Relaxed surfaces of Tb2MnSbO7 (Imma)

Miller indices refer to the conventional cell with roughly a = 7.1 Å, b = 7.5 Å, c = 10.4 Å. A slab's termination, or an adsorbate's site, needn't be the most stable one. Unless it was free, the lattice is the bulk crystal's, which may come from another functional.

A (010) slab (4 Mn, 28 O, 4 Sb and 8 Tb atoms), relaxed in r2SCAN+U with the first 12 atoms held:
44
Lattice="7.0764 0 0 0 10.2722 0 0 0 23.2857" pbc="T T F"
O 1.461 6.424 10.159
O 5.616 6.424 10.159
O 2.078 8.984 10.159
O 4.999 8.984 10.159
Tb 0 0 10.402
Sb 3.538 0 10.402
Sb 0 5.136 10.402
Tb 3.538 5.136 10.402
O 2.078 1.288 10.645
O 4.999 1.288 10.645
O 1.461 3.848 10.645
O 5.616 3.848 10.645
O 1.976 1.027 6.406
O 5.091 1.009 6.375
Sb 3.535 10.212 6.842
Tb 7.071 9.98 6.9
O 2.125 8.819 7.109
O 4.946 8.819 7.121
O 7.07 1.129 8.497
O 0 8.332 8.483
O 3.543 0.793 8.591
Tb 1.73 2.635 8.631
Tb 5.346 2.641 8.645
O 3.537 3.761 8.639
O 0.001 4.177 8.556
Mn 1.835 7.655 8.625
Mn 5.24 7.654 8.627
O 3.537 6.887 8.718
O 0 1.75 12.086
Mn 1.702 2.519 12.176
Mn 5.374 2.518 12.178
O 7.075 5.929 12.213
Tb 1.808 7.774 12.164
Tb 5.269 7.774 12.165
O 0 8.896 12.164
O 3.539 9.314 12.247
O 3.538 3.196 12.319
O 3.538 6.265 12.307
O 1.41 3.682 13.687
O 5.666 3.681 13.689
Tb 3.538 4.842 13.903
Sb 0 5.075 13.961
O 1.558 6.153 14.412
O 5.519 6.152 14.413

A (010) slab with OH added as an adsorbate (1 H, 4 Mn, 29 O, 4 Sb and 8 Tb atoms, net moment 1 μB), relaxed in r2SCAN+U with the first 16 atoms held:
46
Lattice="7.0764 0 0 0 10.2722 0 0 0 23.2857" pbc="T T F"
O 1.976 1.027 6.405
O 5.091 1.009 6.374
Sb 3.535 10.212 6.841
Tb 7.071 9.98 6.899
O 2.125 8.819 7.108
O 4.946 8.819 7.12
O 7.07 1.129 8.496
O 0 8.332 8.482
O 3.543 0.793 8.59
Tb 1.73 2.635 8.63
Tb 5.346 2.641 8.644
O 3.537 3.761 8.638
O 0.001 4.177 8.555
Mn 1.835 7.655 8.624
Mn 5.24 7.654 8.626
O 3.537 6.887 8.717
O 1.448 6.439 10.039
O 5.629 6.468 10.048
Tb 3.542 5.199 10.231
O 1.991 9.115 10.165
O 5.065 9.121 10.151
Sb 7.072 5.128 10.256
Sb 3.527 0.004 10.556
Tb 7.064 0.12 10.62
O 5.557 3.955 10.623
O 2.1 1.425 10.701
O 1.482 3.905 10.709
O 4.955 1.382 10.789
O 7.074 1.94 12.084
O 7.059 5.994 12.066
Tb 1.775 7.761 12.141
Tb 5.285 7.753 12.141
Mn 1.743 2.612 12.204
Mn 5.333 2.662 12.207
O 3.517 6.306 12.188
O 3.534 3.355 12.265
O 7.069 8.955 12.266
O 3.542 9.229 12.269
O 2.239 1.375 13.421
O 1.392 3.895 13.574
H 1.444 0.904 13.703
O 5.64 3.835 13.713
Tb 3.505 4.964 13.824
Sb 7.043 5.24 13.846
O 5.499 6.37 14.226
O 1.513 6.348 14.281

A (010) slab with O added as an adsorbate (4 Mn, 29 O, 4 Sb and 8 Tb atoms), relaxed in r2SCAN+U with the first 16 atoms held:
45
Lattice="7.0764 0 0 0 10.2722 0 0 0 23.2857" pbc="T T F"
O 1.976 1.027 6.405
O 5.091 1.009 6.374
Sb 3.535 10.212 6.841
Tb 7.071 9.98 6.899
O 2.125 8.819 7.108
O 4.946 8.819 7.12
O 7.07 1.129 8.496
O 0 8.332 8.482
O 3.543 0.793 8.59
Tb 1.73 2.635 8.63
Tb 5.346 2.641 8.644
O 3.537 3.761 8.638
O 0.001 4.177 8.555
Mn 1.835 7.655 8.624
Mn 5.24 7.654 8.626
O 3.537 6.887 8.717
O 1.428 6.467 10.047
O 5.646 6.466 10.047
Tb 3.535 5.213 10.199
Sb -0.001 5.109 10.254
O 2.094 9.055 10.321
O 4.986 9.058 10.326
Sb 3.537 0.088 10.509
Tb 7.075 0.046 10.646
O 2.061 1.422 10.64
O 5.014 1.421 10.644
O 1.526 3.953 10.653
O 5.549 3.952 10.652
O 7.075 1.803 12.128
O -0.001 5.875 12.11
Mn 1.717 2.557 12.192
Mn 5.357 2.555 12.196
O 3.539 6.165 12.212
Tb 1.743 7.601 12.233
Tb 5.333 7.604 12.234
O 0.001 8.848 12.264
O 3.536 3.115 12.421
O 3.54 10.236 12.53
O 3.539 8.819 12.877
O 1.412 3.699 13.719
O 5.662 3.698 13.72
Tb 3.537 4.828 13.855
Sb 7.075 5.073 13.89
O 1.535 6.213 14.279
O 5.539 6.212 14.281

A (010) slab with O added as an adsorbate (4 Mn, 29 O, 4 Sb and 8 Tb atoms, net moment 2 μB), relaxed in r2SCAN+U with the first 16 atoms held:
45
Lattice="7.0764 0 0 0 10.2722 0 0 0 23.2857" pbc="T T F"
O 1.976 1.027 6.405
O 5.091 1.009 6.374
Sb 3.535 10.212 6.841
Tb 7.071 9.98 6.899
O 2.125 8.819 7.108
O 4.946 8.819 7.12
O 7.07 1.129 8.496
O 0 8.332 8.482
O 3.543 0.793 8.59
Tb 1.73 2.635 8.63
Tb 5.346 2.641 8.644
O 3.537 3.761 8.638
O 0.001 4.177 8.555
Mn 1.835 7.655 8.624
Mn 5.24 7.654 8.626
O 3.537 6.887 8.717
O 1.448 6.449 10.048
O 5.635 6.468 10.05
O 5.062 9.119 10.146
Tb 3.531 5.19 10.239
O 1.993 9.109 10.162
Sb 0.006 5.124 10.258
Sb 3.525 0.001 10.554
Tb 7.064 0.096 10.594
O 5.558 3.957 10.615
O 2.089 1.405 10.709
O 1.491 3.905 10.707
O 4.952 1.382 10.794
O 0.003 1.989 12.034
O 7.055 5.985 12.072
Tb 5.284 7.746 12.134
Mn 5.308 2.686 12.189
O 3.53 3.404 12.209
O 3.514 6.313 12.195
Tb 1.774 7.768 12.152
O 7.062 8.951 12.246
Mn 1.719 2.536 12.255
O 3.542 9.236 12.269
O 2.351 1.488 13.319
O 1.379 3.859 13.604
O 5.62 3.824 13.7
Tb 3.492 4.967 13.825
Sb 7.039 5.222 13.847
O 5.499 6.35 14.235
O 1.513 6.328 14.276

A (010) slab with O2H added as an adsorbate (1 H, 4 Mn, 30 O, 4 Sb and 8 Tb atoms, net moment 1 μB), relaxed in r2SCAN+U with the first 16 atoms held:
47
Lattice="7.0764 0 0 0 10.2722 0 0 0 23.2857" pbc="T T F"
O 1.976 1.027 6.405
O 5.091 1.009 6.374
Sb 3.535 10.212 6.841
Tb 7.071 9.98 6.899
O 2.125 8.819 7.108
O 4.946 8.819 7.12
O 7.07 1.129 8.496
O 0 8.332 8.482
O 3.543 0.793 8.59
Tb 1.73 2.635 8.63
Tb 5.346 2.641 8.644
O 3.537 3.761 8.638
O 0.001 4.177 8.555
Mn 1.835 7.655 8.624
Mn 5.24 7.654 8.626
O 3.537 6.887 8.717
O 1.45 6.438 10.041
O 5.624 6.471 10.054
Tb 3.543 5.193 10.246
O 1.995 9.109 10.166
O 5.065 9.115 10.151
Sb 7.07 5.137 10.251
Sb 3.534 -0.001 10.551
Tb 7.064 0.119 10.629
O 5.565 3.958 10.619
O 2.106 1.399 10.742
O 1.475 3.899 10.69
O 4.961 1.381 10.782
O 0.007 1.953 12.067
O 7.064 6 12.069
Tb 1.776 7.772 12.138
Mn 1.749 2.652 12.186
Mn 5.343 2.667 12.192
O 3.54 3.402 12.191
O 3.498 6.301 12.206
Tb 5.272 7.748 12.151
O 7.058 8.94 12.253
O 3.54 9.243 12.273
O 2.324 1.439 13.471
O 1.369 3.899 13.531
O 5.64 3.83 13.71
Tb 3.496 4.914 13.832
Sb 7.021 5.247 13.847
O 5.477 6.369 14.226
O 1.494 6.309 14.337
O 2.989 2.08 14.57
H 2.289 2.026 15.237

A (010) slab with O2H added as an adsorbate (1 H, 4 Mn, 30 O, 4 Sb and 8 Tb atoms, net moment 1 μB), relaxed in r2SCAN+U with the first 16 atoms held:
47
Lattice="7.0764 0 0 0 10.2722 0 0 0 23.2857" pbc="T T F"
O 1.976 1.027 6.405
O 5.091 1.009 6.374
Sb 3.535 10.212 6.841
Tb 7.071 9.98 6.899
O 2.125 8.819 7.108
O 4.946 8.819 7.12
O 7.07 1.129 8.496
O 0 8.332 8.482
O 3.543 0.793 8.59
Tb 1.73 2.635 8.63
Tb 5.346 2.641 8.644
O 3.537 3.761 8.638
O 0.001 4.177 8.555
Mn 1.835 7.655 8.624
Mn 5.24 7.654 8.626
O 3.537 6.887 8.717
O 1.447 6.448 10.044
O 5.633 6.474 10.051
Tb 3.539 5.204 10.228
O 1.991 9.107 10.168
O 5.071 9.115 10.156
Sb 7.073 5.128 10.257
Sb 3.527 0 10.552
Tb 7.065 0.111 10.599
O 5.549 3.962 10.624
O 2.101 1.412 10.709
O 1.49 3.914 10.704
O 4.951 1.378 10.78
O 7.064 1.942 12.037
O 7.062 5.997 12.069
Mn 1.721 2.604 12.218
Mn 5.327 2.656 12.201
O 3.527 6.307 12.192
Tb 1.784 7.759 12.162
Tb 5.294 7.756 12.155
O 3.526 3.319 12.298
O 0.004 8.994 12.314
O 3.549 9.229 12.269
O 2.212 1.312 13.429
O 1.389 3.876 13.591
H 0.685 0.241 13.716
O 5.639 3.837 13.696
Tb 3.508 4.955 13.83
Sb 7.046 5.232 13.848
O 5.507 6.367 14.228
O 1.208 0.835 14.293
O 1.521 6.343 14.263

A (010) slab with O2H added as an adsorbate (1 H, 4 Mn, 30 O, 4 Sb and 8 Tb atoms, net moment 1 μB), relaxed in r2SCAN+U with the first 16 atoms held:
47
Lattice="7.0764 0 0 0 10.2722 0 0 0 23.2857" pbc="T T F"
O 1.976 1.027 6.405
O 5.091 1.009 6.374
Sb 3.535 10.212 6.841
Tb 7.071 9.98 6.899
O 2.125 8.819 7.108
O 4.946 8.819 7.12
O 7.07 1.129 8.496
O 0 8.332 8.482
O 3.543 0.793 8.59
Tb 1.73 2.635 8.63
Tb 5.346 2.641 8.644
O 3.537 3.761 8.638
O 0.001 4.177 8.555
Mn 1.835 7.655 8.624
Mn 5.24 7.654 8.626
O 3.537 6.887 8.717
O 5.631 6.439 10.041
O 1.45 6.469 10.049
Tb 3.535 5.186 10.246
O 2.019 9.111 10.154
O 5.067 9.11 10.186
Sb 0.009 5.125 10.255
Sb 3.538 0.012 10.523
O 1.516 3.95 10.629
Tb 0.001 0.154 10.656
O 4.959 1.421 10.736
O 5.601 3.902 10.697
O 2.111 1.383 10.776
O 7.07 1.954 12.115
O 0.012 6.004 12.064
Tb 1.777 7.735 12.118
Mn 5.311 2.64 12.219
Mn 1.759 2.651 12.244
O 3.554 3.428 12.224
O 3.564 6.336 12.187
Tb 5.314 7.765 12.159
O 0.019 8.951 12.248
O 3.519 9.293 12.306
H 3.376 0.265 13.297
O 4.833 1.411 13.51
O 5.674 3.925 13.585
O 3.433 1.194 13.678
O 1.443 3.866 13.715
Tb 3.569 4.993 13.83
Sb 0.034 5.258 13.85
O 1.575 6.4 14.212
O 5.567 6.385 14.265

A (010) slab (4 Mn, 28 O, 4 Sb and 8 Tb atoms), relaxed in r2SCAN+U with the first 16 atoms held:
44
Lattice="7.0764 0 0 0 10.2722 0 0 0 23.2857" pbc="T T F"
O 1.976 1.027 6.405
O 5.091 1.009 6.374
Sb 3.535 10.212 6.841
Tb 7.071 9.98 6.899
O 2.125 8.819 7.108
O 4.946 8.819 7.12
O 7.07 1.129 8.496
O 0 8.332 8.482
O 3.543 0.793 8.59
Tb 1.73 2.635 8.63
Tb 5.346 2.641 8.644
O 3.537 3.761 8.638
O 0.001 4.177 8.555
Mn 1.835 7.655 8.624
Mn 5.24 7.654 8.626
O 3.537 6.887 8.717
O 1.437 6.469 10.05
O 5.638 6.467 10.051
Tb 3.536 5.226 10.193
O 2.013 9.093 10.162
O 5.064 9.092 10.165
Sb 0 5.121 10.258
Tb 0 0.1 10.627
O 1.526 3.947 10.645
O 5.549 3.946 10.644
Sb 3.539 10.261 10.551
O 2.106 1.366 10.774
O 4.971 1.366 10.778
O 0.001 1.877 12.143
O 7.076 5.95 12.083
Mn 1.721 2.617 12.229
Mn 5.357 2.617 12.233
O 3.538 6.261 12.187
Tb 1.784 7.73 12.153
Tb 5.292 7.73 12.153
O 0 8.913 12.25
O 3.538 9.257 12.299
O 3.539 3.175 12.475
O 1.408 3.817 13.72
O 5.668 3.817 13.722
Tb 3.538 4.94 13.847
Sb 0 5.207 13.874
O 1.547 6.344 14.248
O 5.53 6.344 14.25
